Relaxed structures: GaCl2I

In GaCl2I, every Ga atom was replaced by Al or In. Each began in the structure of GaCl2I, and the atoms and the lattice relaxed within its symmetry.

GaCl2I (C2/m), relaxed in r2SCAN+D3(BJ) (our DFT code):
{"group": "C2/m", "cell": {"a": 12.083, "b": 7.423, "c": 7.385, "beta": 123.83}, "sites": [["Cl", "4g", 0, 0.2198, 0], ["Cl", "4i", 0.19, 0.5, 0.8337], ["Ga", "4i", 0.1541, 0, 0.2192], ["I", "4i", 0.1962, 0, 0.5864]]}

GaCl2I (C2/m), relaxed in LDA (VASP):
{"group": "C2/m", "cell": {"a": 11.897, "b": 6.916, "c": 7.101, "beta": 122.8}, "sites": [["Cl", "4g", 0, 0.234, 0], ["Cl", "4i", 0.1927, 0.5, 0.8471], ["Ga", "4i", 0.154, 0, 0.2203], ["I", "4i", 0.1969, 0, 0.6001]]}

AlCl2I (C2/m), relaxed in r2SCAN+D3(BJ) (our DFT code):
{"group": "C2/m", "cell": {"a": 11.917, "b": 7.479, "c": 7.44, "beta": 124.63}, "sites": [["Al", "4i", 0.1538, 0, 0.2138], ["Cl", "4g", 0, 0.2141, 0], ["Cl", "4i", 0.1852, 0.5, 0.8226], ["I", "4i", 0.1963, 0, 0.5795]]}

AlCl2I (C2/m), relaxed in rVV10 (our DFT code):
{"group": "C2/m", "cell": {"a": 11.673, "b": 7.424, "c": 7.329, "beta": 123.86}, "sites": [["Al", "4i", 0.1577, 0, 0.2191], ["Cl", "4g", 0, 0.2171, 0], ["Cl", "4i", 0.1754, 0.5, 0.8168], ["I", "4i", 0.1984, 0, 0.5916]]}

AlCl2I (C2/m), relaxed in LDA (VASP) (doubtful: it relaxed to a cell whose proportions differ from the given one's by over 8%):
{"group": "C2/m", "cell": {"a": 11.849, "b": 6.852, "c": 7.217, "beta": 124.01}, "sites": [["Al", "4i", 0.1545, 0, 0.2153], ["Cl", "4g", 0, 0.2318, 0], ["Cl", "4i", 0.1883, 0.5, 0.8348], ["I", "4i", 0.1944, 0, 0.5901]]}

AlCl2I (C2/m), relaxed in HSE06+D3 (VASP) (doubtful: it relaxed to a cell whose proportions differ from the given one's by over 8%):
{"group": "C2/m", "cell": {"a": 11.865, "b": 8.096, "c": 7.592, "beta": 125.64}, "sites": [["Al", "4i", 0.1556, 0, 0.2136], ["Cl", "4g", 0, 0.1982, 0], ["Cl", "4i", 0.1815, 0.5, 0.8178], ["I", "4i", 0.2011, 0, 0.5738]]}

InCl2I (C2/m), unstable to distortion according to a learned potential, relaxed in r2SCAN+D3(BJ) (our DFT code):
{"group": "C2/m", "cell": {"a": 12.772, "b": 7.006, "c": 7.811, "beta": 124.13}, "sites": [["Cl", "4g", 0, 0.2434, 0], ["Cl", "4i", 0.1813, 0.5, 0.84], ["I", "4i", 0.1929, 0, 0.5945], ["In", "4i", 0.1647, 0, 0.2301]]}

InCl2I (C2/m), unstable to distortion according to a learned potential, relaxed in rVV10 (our DFT code):
{"group": "C2/m", "cell": {"a": 12.665, "b": 6.985, "c": 7.709, "beta": 123.37}, "sites": [["Cl", "4g", 0, 0.2475, 0], ["Cl", "4i", 0.1751, 0.5, 0.8395], ["I", "4i", 0.1933, 0, 0.6075], ["In", "4i", 0.1673, 0, 0.2349]]}

InCl2I (C2/m), unstable to distortion according to a learned potential, relaxed in LDA (VASP):
{"group": "C2/m", "cell": {"a": 12.543, "b": 6.678, "c": 7.494, "beta": 123.09}, "sites": [["Cl", "4g", 0, 0.2516, 0], ["Cl", "4i", 0.1842, 0.5, 0.8578], ["I", "4i", 0.1983, 0, 0.6114], ["In", "4i", 0.1657, 0, 0.2307]]}

InCl2I (C2/m), unstable to distortion according to a learned potential, relaxed in HSE06+D3 (VASP):
{"group": "C2/m", "cell": {"a": 12.893, "b": 7.371, "c": 7.886, "beta": 124.01}, "sites": [["Cl", "4g", 0, 0.2325, 0], ["Cl", "4i", 0.1849, 0.5, 0.8372], ["I", "4i", 0.1922, 0, 0.5887], ["In", "4i", 0.1611, 0, 0.2275]]}

AlCl2I (C2/m), held on the lattice of GaCl2I, relaxed in r2SCAN+D3(BJ) (our DFT code):
{"group": "C2/m", "cell": {"a": 12.087, "b": 7.419, "c": 7.384, "beta": 123.82}, "sites": [["Al", "4i", 0.1505, 0, 0.211], ["Cl", "4g", 0, 0.216, 0], ["Cl", "4i", 0.1924, 0.5, 0.8304], ["I", "4i", 0.1939, 0, 0.5795]]}

AlCl2I (C2/m), held on the lattice of GaCl2I, relaxed in rVV10 (our DFT code):
{"group": "C2/m", "cell": {"a": 11.892, "b": 7.353, "c": 7.257, "beta": 122.84}, "sites": [["Al", "4i", 0.1534, 0, 0.2156], ["Cl", "4g", 0, 0.2194, 0], ["Cl", "4i", 0.1845, 0.5, 0.8259], ["I", "4i", 0.1953, 0, 0.592]]}

AlCl2I (C2/m), held on the lattice of GaCl2I, relaxed in LDA (VASP):
{"group": "C2/m", "cell": {"a": 11.895, "b": 6.914, "c": 7.099, "beta": 122.79}, "sites": [["Al", "4i", 0.1516, 0, 0.213], ["Cl", "4g", 0, 0.2299, 0], ["Cl", "4i", 0.1921, 0.5, 0.8397], ["I", "4i", 0.1947, 0, 0.5944]]}

AlCl2I (C2/m), held on the lattice of GaCl2I, relaxed in HSE06+D3 (VASP):
{"group": "C2/m", "cell": {"a": 12.138, "b": 7.929, "c": 7.512, "beta": 124.67}, "sites": [["Al", "4i", 0.1507, 0, 0.2106], ["Cl", "4g", 0, 0.2023, 0], ["Cl", "4i", 0.1918, 0.5, 0.8261], ["I", "4i", 0.1958, 0, 0.574]]}
